Relaxed crystal structures

Cd3(AsO4)2 (P21/c), relaxed in r2SCAN:
{"group": "P2_1/c", "cell": {"a": 9.283, "b": 12.049, "c": 6.634, "beta": 98.36}, "sites": [["Cd", "4e", 0.9487, 0.1165, 0.8443], ["Cd", "4e", 0.7184, 0.0809, 0.334], ["Cd", "4e", 0.3561, 0.192, 0.1306], ["As", "4e", 0.0821, 0.1366, 0.3922], ["As", "4e", 0.6069, 0.0877, 0.813], ["O", "4e", 0.0787, 0.0669, 0.1697], ["O", "4e", 0.4771, 0.1813, 0.8457], ["O", "4e", 0.9237, 0.2043, 0.4028], ["O", "4e", 0.708, 0.1341, 0.6384], ["O", "4e", 0.2116, 0.2344, 0.376], ["O", "4e", 0.7356, 0.076, 0.0188], ["O", "4e", 0.1204, 0.0624, 0.6089], ["O", "4e", 0.53, 0.9617, 0.7482]]}

MgCd2As2 (I41/acd), relaxed in r2SCAN:
{"group": "I4_1/acd", "origin": 2, "cell": {"a": 12.571, "c": 25.368}, "sites": [["Cd", "32g", 0.1458, 0.3735, 0.053], ["Cd", "32g", 0.1087, 0.6407, 0.0732], ["Mg", "32g", 0.1211, 0.1188, 0.0615], ["As", "16d", 0, 0.25, 1.0011], ["As", "16e", 0.7294, 0, 0.25], ["As", "32g", 0.2411, 0.2498, 0.1245]]}

CdSiO3 (P21/c), relaxed in r2SCAN:
{"group": "P2_1/c", "cell": {"a": 6.978, "b": 7.279, "c": 15.084, "beta": 94.85}, "sites": [["Cd", "4e", 0.9878, 0.3759, 0.2515], ["Cd", "4e", 0.7494, 0.6282, 0.4003], ["Cd", "4e", 0.7462, 0.1203, 0.3983], ["Si", "4e", 0.2393, 0.089, 0.4103], ["Si", "4e", 0.2385, 0.6614, 0.41], ["Si", "4e", 0.4536, 0.3762, 0.3014], ["O", "4e", 0.6827, 0.3746, 0.2956], ["O", "4e", 0.3049, 0.3757, 0.2136], ["O", "4e", 0.042, 0.1291, 0.3486], ["O", "4e", 0.0425, 0.6238, 0.3463], ["O", "4e", 0.231, 0.1289, 0.5145], ["O", "4e", 0.2261, 0.6197, 0.5132], ["O", "4e", 0.415, 0.1978, 0.3664], ["O", "4e", 0.4155, 0.5547, 0.3657], ["O", "4e", 0.2983, 0.8756, 0.4003]]}

CdTeO3 (Pbca), relaxed in r2SCAN:
{"group": "Pbca", "cell": {"a": 11.16, "b": 10.465, "c": 10.343}, "sites": [["Cd", "8c", 0.2496, 0.4832, 0.0298], ["Cd", "8c", -0.0101, 0.2355, 0.4768], ["Te", "8c", 0.2387, 0.2514, 0.2888], ["Te", "8c", 0.4947, 0.0029, 0.2347], ["O", "8c", 0.3405, 0.1803, 0.4189], ["O", "8c", 0.3374, 0.3813, 0.2116], ["O", "8c", 0.1547, 0.3573, 0.4158], ["O", "8c", 0.4354, 0.8556, 0.1558], ["O", "8c", 0.6002, 0.0693, 0.1082], ["O", "8c", 0.3703, 0.106, 0.1515]]}

CdTeO3 (Pnma), relaxed in r2SCAN:
{"group": "Pnma", "cell": {"a": 7.497, "b": 14.562, "c": 11.082}, "sites": [["Cd", "8d", 0.0346, 0.0007, 0.2331], ["Cd", "8d", 0.2159, 0.1327, 0.978], ["Te", "4c", 0.1938, 0.25, 0.2311], ["Te", "4c", 0.4222, 0.25, 0.7303], ["Te", "8d", 0.1946, 0.085, 0.5009], ["O", "4c", 0.1544, 0.25, 0.8522], ["O", "4c", 0.3479, 0.25, 0.097], ["O", "8d", 0.0191, 0.6501, 0.3327], ["O", "8d", 0.0571, 0.1519, 0.1713], ["O", "8d", 0.0831, 0.5966, 0.0773], ["O", "8d", 0.1357, 0.5207, 0.5915], ["O", "8d", 0.2338, 0.5085, 0.8686]]}

Cd3V2O8 (P21/c), relaxed in r2SCAN:
{"group": "P2_1/c", "cell": {"a": 9.241, "b": 12.152, "c": 6.735, "beta": 98.15}, "sites": [["Cd", "4e", 0.9587, 0.1097, 0.8434], ["Cd", "4e", 0.7271, 0.0807, 0.3312], ["Cd", "4e", 0.3725, 0.1981, 0.1319], ["V", "4e", 0.084, 0.1428, 0.3886], ["V", "4e", 0.6138, 0.081, 0.8154], ["O", "4e", 0.0735, 0.0708, 0.1677], ["O", "4e", 0.4953, 0.1858, 0.8487], ["O", "4e", 0.924, 0.2134, 0.3889], ["O", "4e", 0.7176, 0.1165, 0.6359], ["O", "4e", 0.2231, 0.2356, 0.3817], ["O", "4e", 0.7402, 0.0685, 0.0217], ["O", "4e", 0.1164, 0.0667, 0.6048], ["O", "4e", 0.5217, 0.9572, 0.7585]]}

MgCd2V2O8 (P21/c), relaxed in r2SCAN:
{"group": "P2_1/c", "cell": {"a": 9.152, "b": 11.83, "c": 6.861, "beta": 101.91}, "sites": [["Cd", "4e", 0.9461, 0.107, 0.8427], ["Cd", "4e", 0.7086, 0.0733, 0.3054], ["Mg", "4e", 0.333, 0.2332, 0.2062], ["V", "4e", 0.0758, 0.1442, 0.4006], ["V", "4e", 0.6072, 0.0504, 0.7818], ["O", "4e", 0.0745, 0.0792, 0.1757], ["O", "4e", 0.4488, 0.1278, 0.7513], ["O", "4e", 0.9104, 0.2124, 0.3824], ["O", "4e", 0.713, 0.0901, 0.6148], ["O", "4e", 0.2199, 0.2432, 0.4271], ["O", "4e", 0.7241, 0.0774, 0.0032], ["O", "4e", 0.1077, 0.0682, 0.6165], ["O", "4e", 0.5534, 0.9087, 0.7596]]}

Mg2CdV2O8 (P21/c), relaxed in r2SCANh:
{"group": "P2_1/c", "cell": {"a": 8.784, "b": 11.8, "c": 6.563, "beta": 101.59}, "sites": [["Cd", "4e", 0.9506, 0.1136, 0.8473], ["Mg", "4e", 0.717, 0.0822, 0.3136], ["Mg", "4e", 0.3373, 0.1939, 0.1941], ["V", "4e", 0.0846, 0.1349, 0.4078], ["V", "4e", 0.6044, 0.0762, 0.7924], ["O", "4e", 0.1022, 0.0783, 0.1714], ["O", "4e", 0.4676, 0.1745, 0.7765], ["O", "4e", 0.9107, 0.1991, 0.3876], ["O", "4e", 0.713, 0.1014, 0.6098], ["O", "4e", 0.2215, 0.2395, 0.4299], ["O", "4e", 0.733, 0.089, 0.021], ["O", "4e", 0.124, 0.0527, 0.6268], ["O", "4e", 0.5229, 0.9397, 0.7626]]}

Mg2CdV2O8 (P21/c), relaxed in r2SCAN:
{"group": "P2_1/c", "cell": {"a": 8.803, "b": 11.815, "c": 6.585, "beta": 101.59}, "sites": [["Cd", "4e", 0.9503, 0.1135, 0.8474], ["Mg", "4e", 0.7168, 0.0824, 0.3134], ["Mg", "4e", 0.3362, 0.1937, 0.1944], ["V", "4e", 0.084, 0.1347, 0.4078], ["V", "4e", 0.6043, 0.0762, 0.7922], ["O", "4e", 0.1026, 0.0785, 0.1709], ["O", "4e", 0.4668, 0.1746, 0.7759], ["O", "4e", 0.9097, 0.1993, 0.3871], ["O", "4e", 0.7133, 0.1014, 0.6093], ["O", "4e", 0.221, 0.2398, 0.4302], ["O", "4e", 0.7331, 0.0891, 0.0212], ["O", "4e", 0.1234, 0.0523, 0.6275], ["O", "4e", 0.5228, 0.9393, 0.7625]]}

Mg2CdV2O8 (Cmce), relaxed in r2SCAN:
{"group": "Cmce", "cell": {"a": 6.287, "b": 11.425, "c": 8.53}, "sites": [["Cd", "4a", 0, 0, 0], ["Mg", "8e", 0.25, 0.1366, 0.25], ["V", "8f", 0, 0.3749, 0.1136], ["O", "8f", 0, 0.2474, 0.2208], ["O", "8f", 0, 0.0003, 0.2606], ["O", "16g", 0.2837, 0.1242, 0.0038]]}

Mg2CdV2O8 (P21/c), relaxed in r2SCAN:
{"group": "P2_1/n", "cell": {"a": 8.04, "b": 8.692, "c": 5.376, "beta": 95.16}, "sites": [["Mg", "4e", 0.5989, 0.1338, 0.1039], ["Cd", "2d", 0, 0, 0.5], ["V", "4e", 0.1963, 0.2035, 0.0453], ["O", "4e", 0.0372, 0.1576, 0.8318], ["O", "4e", 0.129, 0.2157, 0.3382], ["O", "4e", 0.2532, 0.3763, 0.9227], ["O", "4e", 0.3579, 0.0724, 0.0436]]}
